Relaxed structures from a DFT study of SiH(NMe2)3 adsorbed on hydroxylated wurtzite ZnO(10-10), with 3.0 terminal OH, 3.0 bridging OH and 3.0 H2O per nm²

They can include metastable forms and reference structures, such as a clean host or a free molecule. Learned potentials proposed many of the starting structures, and made any amorphous part.

A slab (C6H51N3O80SiZn64), relaxed in r2SCAN+rVV10 with the first 88 atoms held:
205
Lattice="12.9027 0 0 0 10.3924 0 0 0 35" pbc="T T F"
H 1.854 4.167 5.003
H 8.318 4.17 5.008
H 1.847 9.373 5
H 8.319 9.37 5.009
H 6.069 4.037 5.57
H 12.515 4.037 5.569
H 6.075 9.238 5.571
H 12.517 9.236 5.568
O 1.286 4.003 5.761
O 5.088 4.026 5.765
O 7.744 4.007 5.762
O 11.533 4.026 5.764
O 1.282 9.206 5.76
O 5.092 9.226 5.764
O 7.747 9.205 5.763
O 11.533 9.224 5.76
H 4.942 3.122 6.176
H 11.389 3.121 6.174
H 4.946 8.321 6.171
H 11.388 8.32 6.169
H 1.544 2.453 6.562
H 7.999 2.456 6.565
H 1.546 7.647 6.561
H 8.002 7.651 6.565
O 4.84 1.925 7.349
O 11.291 1.925 7.347
Zn 1.596 5.087 7.326
Zn 8.048 5.091 7.327
O 4.841 7.121 7.347
O 11.292 7.121 7.347
Zn 1.595 10.286 7.326
Zn 8.048 10.287 7.33
Zn 4.858 0.016 7.388
Zn 11.307 0.016 7.384
O 1.598 1.899 7.387
O 8.049 1.902 7.389
Zn 4.857 5.213 7.388
Zn 11.308 5.212 7.388
O 1.599 7.095 7.386
O 8.051 7.097 7.39
Zn 3.285 2.573 8.286
Zn 6.37 2.577 8.334
Zn 9.738 2.574 8.288
Zn 12.822 2.575 8.333
O 3.223 4.545 8.29
O 9.675 4.546 8.292
Zn 3.287 7.769 8.285
Zn 6.372 7.772 8.333
Zn 9.739 7.77 8.288
Zn 12.823 7.772 8.332
O 3.223 9.742 8.289
O 9.676 9.742 8.292
O 0.008 4.541 8.365
O 6.46 4.542 8.366
O 0.007 9.737 8.365
O 6.46 9.737 8.367
O 3.217 1.942 10.145
O 9.669 1.943 10.146
O 3.217 7.139 10.144
O 9.669 7.139 10.147
O 0 1.941 10.18
O 6.451 1.942 10.181
Zn 0.002 5.164 10.217
Zn 3.221 5.161 10.169
Zn 6.453 5.164 10.218
Zn 9.673 5.161 10.171
O 0 7.138 10.18
O 6.451 7.138 10.181
Zn 0.001 10.359 10.217
Zn 3.221 10.357 10.169
Zn 6.452 10.36 10.218
Zn 9.673 10.357 10.171
Zn 1.617 2.58 11.08
Zn 4.825 2.575 11.082
Zn 8.068 2.58 11.08
Zn 11.278 2.576 11.082
O 1.624 4.546 11.136
O 4.824 4.545 11.131
O 8.075 4.546 11.136
O 11.277 4.545 11.132
Zn 1.617 7.777 11.079
Zn 4.826 7.771 11.081
Zn 8.068 7.777 11.08
Zn 11.279 7.772 11.082
O 1.623 9.742 11.136
O 4.824 9.74 11.131
O 8.075 9.743 11.136
O 11.276 9.74 11.132
O 1.595 1.963 12.953
O 4.84 1.96 12.956
O 8.05 1.962 12.951
O 11.296 1.959 12.957
Zn 1.606 5.19 12.99
Zn 4.838 5.183 12.983
Zn 8.06 5.191 12.987
Zn 11.295 5.184 12.985
O 1.594 7.16 12.952
O 4.84 7.155 12.953
O 8.05 7.16 12.952
O 11.297 7.157 12.959
Zn 1.605 10.386 12.99
Zn 4.839 10.38 12.982
Zn 8.059 10.386 12.989
Zn 11.295 10.379 12.985
Zn 3.215 2.584 13.876
Zn 6.449 2.579 13.911
Zn 9.669 2.582 13.874
Zn 12.9 2.582 13.92
O 0.001 4.56 13.934
O 3.22 4.556 13.902
O 6.454 4.556 13.92
O 9.673 4.555 13.899
Zn -0.001 7.775 13.928
Zn 3.214 7.78 13.874
Zn 6.446 7.777 13.909
Zn 9.67 7.78 13.874
O 0.001 9.754 13.934
O 3.22 9.753 13.901
O 6.452 9.755 13.925
O 9.673 9.753 13.903
O 3.207 1.954 15.721
O 9.661 1.958 15.723
Zn 3.297 5.2 15.748
Zn 9.749 5.192 15.742
O 3.209 7.164 15.719
O 9.658 7.157 15.723
Zn 3.302 10.382 15.747
Zn 9.751 10.385 15.749
O 6.447 1.96 15.787
O 12.897 1.961 15.797
Zn 6.382 5.19 15.775
Zn 12.838 5.194 15.796
O 6.442 7.162 15.784
O 12.898 7.168 15.81
Zn 6.38 10.38 15.785
Zn 12.831 10.38 15.794
Zn 4.813 2.631 16.686
Zn 11.265 2.633 16.697
O 1.619 4.518 16.689
O 4.835 4.536 16.717
O 8.068 4.514 16.685
O 11.28 4.54 16.73
Zn 4.813 7.825 16.704
Zn 11.259 7.827 16.711
O 1.622 9.713 16.695
O 4.833 9.737 16.741
O 8.068 9.711 16.692
O 11.278 9.738 16.744
Zn 1.622 2.519 16.755
Zn 8.069 2.507 16.752
Zn 1.624 7.705 16.789
Zn 8.064 7.705 16.75
H 1.693 5.095 17.506
H 8.108 5.069 17.509
H 1.672 10.27 17.515
H 8.116 10.265 17.515
H 4.731 0.547 17.907
H 11.17 0.554 17.921
H 4.765 5.726 17.898
H 11.14 5.716 17.891
O 8.373 1.431 18.326
O 1.931 1.452 18.332
O 4.588 1.453 18.317
O 11.022 1.458 18.328
O 1.998 6.573 18.286
O 4.596 6.623 18.313
O 8.341 6.62 18.321
O 10.982 6.617 18.308
H 3.586 6.616 18.443
H 3.607 1.471 18.512
H 10.037 1.47 18.515
H 9.997 6.63 18.495
H 1.359 1.625 19.085
H 7.793 1.596 19.073
H 7.755 6.784 19.065
H 0.118 9.867 19.129
H 1.59 6.71 19.169
H 12.812 8.11 19.327
H 4.168 8.744 19.682
H 2.616 9.606 19.698
C 12.624 9.079 19.788
H 11.535 9.219 19.829
C 3.49 9.348 20.301
H 2.19 4.757 20.418
H 12.68 5.162 20.352
H 4.01 10.283 20.545
H 3.273 6.021 21.004
N 1.233 6.537 21
H 12.032 6.654 21.035
C 12.822 5.911 21.138
N 0.303 9.145 21.11
H 0.61 0.853 21.193
C 2.301 5.553 21.163
N 3.085 8.654 21.507
C 0.106 0.041 21.742
Si 1.489 8.092 21.747
H 11.942 0.291 21.788
H 4.906 7.648 21.911
H 12.709 5.41 22.11
H 2.29 5.087 22.158
C 4.187 8.332 22.386
H 4.735 9.239 22.672
H 0.5 0.034 22.76
H 1.328 8.003 23.228
H 3.821 7.857 23.298

A slab (C6H51N3O80SiZn64), relaxed in r2SCAN+rVV10 with the first 88 atoms held:
205
Lattice="12.9027 0 0 0 10.3924 0 0 0 35" pbc="T T F"
H 1.854 4.167 5.003
H 8.318 4.17 5.008
H 1.847 9.373 5
H 8.319 9.37 5.009
H 6.069 4.037 5.57
H 12.515 4.037 5.569
H 6.075 9.238 5.571
H 12.517 9.236 5.568
O 1.286 4.003 5.761
O 5.088 4.026 5.765
O 7.744 4.007 5.762
O 11.533 4.026 5.764
O 1.282 9.206 5.76
O 5.092 9.226 5.764
O 7.747 9.205 5.763
O 11.533 9.224 5.76
H 4.942 3.122 6.176
H 11.389 3.121 6.174
H 4.946 8.321 6.171
H 11.388 8.32 6.169
H 1.544 2.453 6.562
H 7.999 2.456 6.565
H 1.546 7.647 6.561
H 8.002 7.651 6.565
O 4.84 1.925 7.349
O 11.291 1.925 7.347
Zn 1.596 5.087 7.326
Zn 8.048 5.091 7.327
O 4.841 7.121 7.347
O 11.292 7.121 7.347
Zn 1.595 10.286 7.326
Zn 8.048 10.287 7.33
Zn 4.858 0.016 7.388
Zn 11.307 0.016 7.384
O 1.598 1.899 7.387
O 8.049 1.902 7.389
Zn 4.857 5.213 7.388
Zn 11.308 5.212 7.388
O 1.599 7.095 7.386
O 8.051 7.097 7.39
Zn 3.285 2.573 8.286
Zn 6.37 2.577 8.334
Zn 9.738 2.574 8.288
Zn 12.822 2.575 8.333
O 3.223 4.545 8.29
O 9.675 4.546 8.292
Zn 3.287 7.769 8.285
Zn 6.372 7.772 8.333
Zn 9.739 7.77 8.288
Zn 12.823 7.772 8.332
O 3.223 9.742 8.289
O 9.676 9.742 8.292
O 0.008 4.541 8.365
O 6.46 4.542 8.366
O 0.007 9.737 8.365
O 6.46 9.737 8.367
O 3.217 1.942 10.145
O 9.669 1.943 10.146
O 3.217 7.139 10.144
O 9.669 7.139 10.147
O 0 1.941 10.18
O 6.451 1.942 10.181
Zn 0.002 5.164 10.217
Zn 3.221 5.161 10.169
Zn 6.453 5.164 10.218
Zn 9.673 5.161 10.171
O 0 7.138 10.18
O 6.451 7.138 10.181
Zn 0.001 10.359 10.217
Zn 3.221 10.357 10.169
Zn 6.452 10.36 10.218
Zn 9.673 10.357 10.171
Zn 1.617 2.58 11.08
Zn 4.825 2.575 11.082
Zn 8.068 2.58 11.08
Zn 11.278 2.576 11.082
O 1.624 4.546 11.136
O 4.824 4.545 11.131
O 8.075 4.546 11.136
O 11.277 4.545 11.132
Zn 1.617 7.777 11.079
Zn 4.826 7.771 11.081
Zn 8.068 7.777 11.08
Zn 11.279 7.772 11.082
O 1.623 9.742 11.136
O 4.824 9.74 11.131
O 8.075 9.743 11.136
O 11.276 9.74 11.132
O 1.598 1.964 12.953
O 4.839 1.959 12.955
O 8.048 1.963 12.951
O 11.299 1.959 12.953
Zn 1.608 5.19 12.989
Zn 4.841 5.185 12.983
Zn 8.059 5.192 12.989
Zn 11.295 5.186 12.983
O 1.598 7.159 12.953
O 4.843 7.157 12.957
O 8.049 7.16 12.953
O 11.295 7.157 12.958
Zn 1.607 10.387 12.988
Zn 4.84 10.379 12.983
Zn 8.06 10.385 12.99
Zn 11.294 10.379 12.984
Zn 3.217 2.584 13.877
Zn 6.447 2.581 13.91
Zn 9.672 2.586 13.864
Zn 12.9 2.58 13.918
O 0.003 4.559 13.931
O 3.222 4.557 13.905
O 6.453 4.559 13.928
O 9.674 4.559 13.9
Zn 3.218 7.778 13.878
Zn 6.45 7.777 13.919
Zn 9.668 7.779 13.879
Zn 12.901 7.777 13.919
O 0.003 9.754 13.93
O 3.22 9.751 13.901
O 6.452 9.754 13.925
O 9.675 9.751 13.899
O 3.21 1.962 15.725
O 9.672 1.962 15.706
Zn 9.756 5.192 15.745
O 3.215 7.156 15.728
O 9.662 7.156 15.727
Zn 3.298 10.389 15.744
Zn 9.754 10.389 15.745
O 6.44 1.966 15.785
O 12.897 1.966 15.796
Zn 3.302 5.19 15.75
Zn 6.382 5.189 15.787
Zn 12.833 5.187 15.79
O 6.449 7.16 15.797
O 12.898 7.16 15.797
Zn 6.386 10.384 15.786
Zn 12.832 10.385 15.789
Zn 8.076 2.511 16.736
Zn 4.817 2.632 16.705
Zn 11.263 2.632 16.703
O 1.62 4.516 16.695
O 4.833 4.542 16.74
O 8.074 4.518 16.686
O 11.283 4.543 16.74
Zn 4.82 7.829 16.704
Zn 11.265 7.83 16.703
O 1.619 9.711 16.692
O 4.83 9.738 16.729
O 8.073 9.71 16.676
O 11.284 9.737 16.736
Zn 1.62 2.509 16.759
Zn 1.623 7.704 16.76
Zn 8.075 7.711 16.769
H 1.672 5.07 17.519
H 8.122 5.069 17.512
H 1.667 10.264 17.516
H 8.126 10.295 17.489
H 4.719 0.526 17.889
H 11.182 0.551 17.922
H 4.738 5.739 17.917
H 11.177 5.74 17.916
O 1.922 1.426 18.327
O 4.568 1.427 18.31
O 8.39 1.384 18.254
O 11.008 1.452 18.325
O 1.938 6.627 18.33
O 4.593 6.642 18.333
O 8.374 6.619 18.332
O 11.03 6.643 18.329
H 3.584 1.439 18.5
H 10.007 1.445 18.461
H 3.609 6.655 18.522
H 10.047 6.655 18.52
H 6.589 3.896 18.969
H 6.605 9.368 19.009
H 1.352 1.593 19.082
H 7.877 1.604 19.05
H 1.362 6.789 19.082
H 7.801 6.799 19.083
H 9.001 3.592 19.665
H 8.994 9.67 19.743
H 5.34 3.24 20.031
C 6.333 3.686 20.019
C 6.34 9.415 20.078
H 5.329 9.817 20.146
H 6.292 4.654 20.539
H 6.321 8.385 20.46
N 7.301 2.795 20.631
C 8.633 3.37 20.676
C 8.626 9.731 20.777
N 7.268 10.232 20.83
H 9.336 2.68 21.146
H 8.649 4.313 21.241
H 8.693 8.724 21.213
H 9.299 10.383 21.335
H 5.358 1.384 21.466
Si 6.843 1.364 21.496
N 7.626 1.452 23.02
H 7.497 3.544 23.109
H 7.685 9.772 23.314
C 7.764 2.7 23.744
C 7.854 0.3 23.869
H 8.795 2.846 24.091
H 8.884 0.291 24.249
H 7.112 2.724 24.628
H 7.184 0.303 24.74

A slab (C6H51N3O80SiZn64), relaxed in r2SCAN+rVV10 with the first 88 atoms held:
205
Lattice="12.9027 0 0 0 10.3924 0 0 0 35" pbc="T T F"
H 1.854 4.167 5.003
H 8.318 4.17 5.008
H 1.847 9.373 5
H 8.319 9.37 5.009
H 6.069 4.037 5.57
H 12.515 4.037 5.569
H 6.075 9.238 5.571
H 12.517 9.236 5.568
O 1.286 4.003 5.761
O 5.088 4.026 5.765
O 7.744 4.007 5.762
O 11.533 4.026 5.764
O 1.282 9.206 5.76
O 5.092 9.226 5.764
O 7.747 9.205 5.763
O 11.533 9.224 5.76
H 4.942 3.122 6.176
H 11.389 3.121 6.174
H 4.946 8.321 6.171
H 11.388 8.32 6.169
H 1.544 2.453 6.562
H 7.999 2.456 6.565
H 1.546 7.647 6.561
H 8.002 7.651 6.565
O 4.84 1.925 7.349
O 11.291 1.925 7.347
Zn 1.596 5.087 7.326
Zn 8.048 5.091 7.327
O 4.841 7.121 7.347
O 11.292 7.121 7.347
Zn 1.595 10.286 7.326
Zn 8.048 10.287 7.33
Zn 4.858 0.016 7.388
Zn 11.307 0.016 7.384
O 1.598 1.899 7.387
O 8.049 1.902 7.389
Zn 4.857 5.213 7.388
Zn 11.308 5.212 7.388
O 1.599 7.095 7.386
O 8.051 7.097 7.39
Zn 3.285 2.573 8.286
Zn 6.37 2.577 8.334
Zn 9.738 2.574 8.288
Zn 12.822 2.575 8.333
O 3.223 4.545 8.29
O 9.675 4.546 8.292
Zn 3.287 7.769 8.285
Zn 6.372 7.772 8.333
Zn 9.739 7.77 8.288
Zn 12.823 7.772 8.332
O 3.223 9.742 8.289
O 9.676 9.742 8.292
O 0.008 4.541 8.365
O 6.46 4.542 8.366
O 0.007 9.737 8.365
O 6.46 9.737 8.367
O 3.217 1.942 10.145
O 9.669 1.943 10.146
O 3.217 7.139 10.144
O 9.669 7.139 10.147
O 0 1.941 10.18
O 6.451 1.942 10.181
Zn 0.002 5.164 10.217
Zn 3.221 5.161 10.169
Zn 6.453 5.164 10.218
Zn 9.673 5.161 10.171
O 0 7.138 10.18
O 6.451 7.138 10.181
Zn 0.001 10.359 10.217
Zn 3.221 10.357 10.169
Zn 6.452 10.36 10.218
Zn 9.673 10.357 10.171
Zn 1.617 2.58 11.08
Zn 4.825 2.575 11.082
Zn 8.068 2.58 11.08
Zn 11.278 2.576 11.082
O 1.624 4.546 11.136
O 4.824 4.545 11.131
O 8.075 4.546 11.136
O 11.277 4.545 11.132
Zn 1.617 7.777 11.079
Zn 4.826 7.771 11.081
Zn 8.068 7.777 11.08
Zn 11.279 7.772 11.082
O 1.623 9.742 11.136
O 4.824 9.74 11.131
O 8.075 9.743 11.136
O 11.276 9.74 11.132
O 1.601 7.159 12.948
O 1.599 1.963 12.952
O 4.847 1.959 12.958
O 8.047 1.964 12.955
O 11.29 1.961 12.957
Zn 1.608 5.191 12.985
Zn 4.847 5.184 12.984
Zn 8.059 5.188 12.991
Zn 11.287 5.183 12.984
O 4.849 7.157 12.959
O 8.045 7.158 12.952
O 11.291 7.155 12.952
Zn 1.609 10.387 12.988
Zn 4.846 10.379 12.985
Zn 8.056 10.388 12.99
Zn 11.288 10.382 12.984
Zn 3.22 2.581 13.874
Zn 6.45 2.581 13.925
Zn 9.665 2.583 13.883
Zn 12.899 2.581 13.911
O 0.002 4.557 13.918
O 3.222 4.554 13.894
O 6.454 4.56 13.937
O 9.671 4.555 13.907
Zn 3.22 7.782 13.868
Zn 6.454 7.774 13.929
Zn 9.665 7.781 13.872
Zn 12.899 7.779 13.9
O 0.001 9.756 13.922
O 3.224 9.754 13.901
O 6.454 9.753 13.937
O 9.67 9.755 13.904
O 3.212 1.959 15.724
O 9.655 1.955 15.73
Zn 3.293 5.193 15.733
O 3.208 7.158 15.715
O 9.662 7.162 15.715
Zn 3.302 10.387 15.746
O 6.448 1.964 15.805
O 12.897 1.965 15.788
Zn 6.39 5.188 15.8
Zn 9.752 5.198 15.754
Zn 12.832 5.188 15.774
O 6.454 7.163 15.812
O 12.9 7.16 15.771
Zn 6.388 10.382 15.797
Zn 9.744 10.383 15.752
Zn 12.833 10.387 15.779
Zn 4.814 2.631 16.705
Zn 11.264 2.63 16.696
O 1.617 4.514 16.682
O 4.822 4.542 16.724
O 8.074 4.514 16.698
O 11.289 4.536 16.724
Zn 1.614 7.707 16.74
Zn 4.812 7.83 16.698
Zn 11.274 7.836 16.68
O 1.618 9.713 16.686
O 4.831 9.738 16.74
O 8.07 9.706 16.711
O 11.285 9.745 16.731
Zn 1.619 2.508 16.753
Zn 8.074 2.513 16.776
Zn 8.081 7.696 16.793
H 1.655 5.068 17.506
H 8.148 5.079 17.52
H 1.666 10.265 17.511
H 8.123 10.265 17.531
H 4.72 0.536 17.91
H 11.186 0.543 17.909
H 4.667 5.725 17.87
H 11.241 5.756 17.901
O 1.923 1.43 18.324
O 4.573 1.439 18.326
O 8.385 1.428 18.343
O 11.042 1.446 18.325
O 1.885 6.623 18.315
O 4.509 6.626 18.291
O 8.484 6.582 18.298
O 11.07 6.659 18.298
H 10.056 6.648 18.415
H 3.589 1.454 18.515
H 10.061 1.458 18.521
H 3.519 6.642 18.469
H 6.048 4.35 18.973
H 1.342 1.592 19.073
H 7.817 1.602 19.098
H 1.303 6.794 19.06
H 8.116 6.762 19.192
H 6.814 8.71 19.681
H 7.569 3.948 19.791
C 6.483 3.991 19.918
H 6.108 2.97 20.077
H 5.729 7.403 20.16
H 9.829 5.718 20.342
H 9.884 3.957 20.48
H 4.149 5.311 20.508
C 6.531 8.05 20.512
H 9.143 8.71 20.515
N 7.683 7.252 20.93
N 6.145 4.842 21.039
C 9.895 4.899 21.052
C 4.73 4.884 21.336
H 6.155 8.689 21.323
C 8.782 8.111 21.361
H 4.343 3.874 21.53
H 10.869 4.961 21.554
H 9.612 7.515 21.737
Si 7.334 5.791 21.819
N 8.817 4.96 22.017
H 4.55 5.491 22.225
H 8.47 8.805 22.153
H 8.723 2.88 22.433
C 8.841 3.846 22.946
H 6.761 6.095 23.16
H 9.793 3.818 23.49
H 8.037 3.939 23.678

A slab (C6H51N3O80SiZn64), relaxed in r2SCAN+rVV10 with the first 88 atoms held:
205
Lattice="12.9027 0 0 0 10.3924 0 0 0 35" pbc="T T F"
H 1.854 4.167 5.003
H 8.318 4.17 5.008
H 1.847 9.373 5
H 8.319 9.37 5.009
H 6.069 4.037 5.57
H 12.515 4.037 5.569
H 6.075 9.238 5.571
H 12.517 9.236 5.568
O 1.286 4.003 5.761
O 5.088 4.026 5.765
O 7.744 4.007 5.762
O 11.533 4.026 5.764
O 1.282 9.206 5.76
O 5.092 9.226 5.764
O 7.747 9.205 5.763
O 11.533 9.224 5.76
H 4.942 3.122 6.176
H 11.389 3.121 6.174
H 4.946 8.321 6.171
H 11.388 8.32 6.169
H 1.544 2.453 6.562
H 7.999 2.456 6.565
H 1.546 7.647 6.561
H 8.002 7.651 6.565
O 4.84 1.925 7.349
O 11.291 1.925 7.347
Zn 1.596 5.087 7.326
Zn 8.048 5.091 7.327
O 4.841 7.121 7.347
O 11.292 7.121 7.347
Zn 1.595 10.286 7.326
Zn 8.048 10.287 7.33
Zn 4.858 0.016 7.388
Zn 11.307 0.016 7.384
O 1.598 1.899 7.387
O 8.049 1.902 7.389
Zn 4.857 5.213 7.388
Zn 11.308 5.212 7.388
O 1.599 7.095 7.386
O 8.051 7.097 7.39
Zn 3.285 2.573 8.286
Zn 6.37 2.577 8.334
Zn 9.738 2.574 8.288
Zn 12.822 2.575 8.333
O 3.223 4.545 8.29
O 9.675 4.546 8.292
Zn 3.287 7.769 8.285
Zn 6.372 7.772 8.333
Zn 9.739 7.77 8.288
Zn 12.823 7.772 8.332
O 3.223 9.742 8.289
O 9.676 9.742 8.292
O 0.008 4.541 8.365
O 6.46 4.542 8.366
O 0.007 9.737 8.365
O 6.46 9.737 8.367
O 3.217 1.942 10.145
O 9.669 1.943 10.146
O 3.217 7.139 10.144
O 9.669 7.139 10.147
O 0 1.941 10.18
O 6.451 1.942 10.181
Zn 0.002 5.164 10.217
Zn 3.221 5.161 10.169
Zn 6.453 5.164 10.218
Zn 9.673 5.161 10.171
O 0 7.138 10.18
O 6.451 7.138 10.181
Zn 0.001 10.359 10.217
Zn 3.221 10.357 10.169
Zn 6.452 10.36 10.218
Zn 9.673 10.357 10.171
Zn 1.617 2.58 11.08
Zn 4.825 2.575 11.082
Zn 8.068 2.58 11.08
Zn 11.278 2.576 11.082
O 1.624 4.546 11.136
O 4.824 4.545 11.131
O 8.075 4.546 11.136
O 11.277 4.545 11.132
Zn 1.617 7.777 11.079
Zn 4.826 7.771 11.081
Zn 8.068 7.777 11.08
Zn 11.279 7.772 11.082
O 1.623 9.742 11.136
O 4.824 9.74 11.131
O 8.075 9.743 11.136
O 11.276 9.74 11.132
O 1.605 1.961 12.944
O 11.285 1.956 12.947
O 4.855 1.961 12.963
O 8.039 1.963 12.956
Zn 1.612 5.191 12.987
Zn 4.849 5.182 12.985
Zn 8.052 5.189 12.991
Zn 11.286 5.187 12.982
O 1.601 7.158 12.95
O 4.849 7.155 12.957
O 8.046 7.16 12.954
O 11.289 7.157 12.957
Zn 1.611 10.386 12.985
Zn 4.851 10.38 12.985
Zn 8.056 10.386 12.993
Zn 11.283 10.376 12.984
Zn 3.223 2.587 13.866
Zn 9.663 2.583 13.872
Zn 12.897 2.585 13.882
O 0.001 4.561 13.917
O 3.225 4.559 13.901
O 6.453 4.553 13.942
O 9.669 4.557 13.9
Zn 3.221 7.776 13.873
Zn 6.45 7.781 13.924
Zn 9.664 7.781 13.881
Zn 12.9 7.772 13.91
O 0.002 9.746 13.905
O 3.226 9.748 13.893
O 9.668 9.752 13.912
Zn 6.453 2.572 13.951
O 6.455 9.761 13.952
O 3.202 1.963 15.711
O 9.668 1.967 15.715
O 12.893 1.957 15.742
Zn 3.304 5.187 15.748
Zn 9.746 5.184 15.747
O 3.214 7.151 15.721
O 9.657 7.15 15.728
Zn 3.292 10.39 15.731
Zn 6.386 0.001 15.818
Zn 9.759 0.007 15.76
O 6.454 1.974 15.847
Zn 6.381 5.178 15.803
Zn 12.832 5.186 15.776
O 6.448 7.156 15.8
O 12.9 7.155 15.787
Zn 12.835 10.379 15.757
Zn 1.598 2.509 16.717
Zn 4.798 2.628 16.734
Zn 11.283 2.633 16.677
O 1.617 4.514 16.684
O 8.073 4.516 16.706
O 11.285 4.544 16.73
Zn 4.815 7.829 16.694
Zn 11.267 7.821 16.692
O 1.616 9.7 16.669
O 4.819 9.737 16.733
O 8.076 9.716 16.715
O 11.297 9.726 16.717
Zn 8.096 2.504 16.813
O 4.825 4.54 16.752
Zn 1.623 7.697 16.754
Zn 8.073 7.706 16.765
H 1.667 5.06 17.512
H 8.121 5.079 17.523
H 8.169 10.245 17.548
H 1.621 10.263 17.49
H 4.56 0.503 17.879
H 11.327 0.555 17.9
H 11.177 5.732 17.903
H 4.742 5.756 17.923
O 1.756 1.405 18.295
O 4.348 1.405 18.271
O 8.616 1.431 18.32
O 11.179 1.456 18.306
O 1.939 6.623 18.328
O 8.372 6.638 18.343
O 11.037 6.635 18.321
O 4.593 6.661 18.331
H 3.357 1.404 18.439
H 10.164 1.45 18.442
H 3.609 6.667 18.521
H 10.058 6.654 18.522
H 1.118 1.568 18.994
H 6.264 2.838 19.021
H 1.357 6.784 19.075
H 7.787 6.811 19.087
H 8.313 1.73 19.196
H 4.186 3.96 19.34
H 6.565 9.489 19.454
H 8.004 4.263 19.672
H 4.252 9.924 20.119
H 9.543 3.675 20.321
H 7.873 10.351 20.286
Si 6.205 2.319 20.419
C 3.925 3.913 20.399
C 6.856 9.98 20.399
H 2.963 3.382 20.486
C 8.483 3.84 20.557
N 5.936 0.653 20.745
H 3.772 4.941 20.751
N 7.836 2.594 20.936
C 4.599 0.137 20.969
H 3.89 0.952 21.11
N 4.976 3.26 21.148
H 6.858 9.207 21.179
H 8.429 4.59 21.358
H 9.472 1.723 21.936
H 4.578 9.89 21.861
C 8.429 2.007 22.124
H 7.875 1.118 22.422
C 4.729 3.206 22.572
H 3.801 2.666 22.814
H 8.427 2.713 22.967
H 4.642 4.215 22.994
H 5.55 2.696 23.082
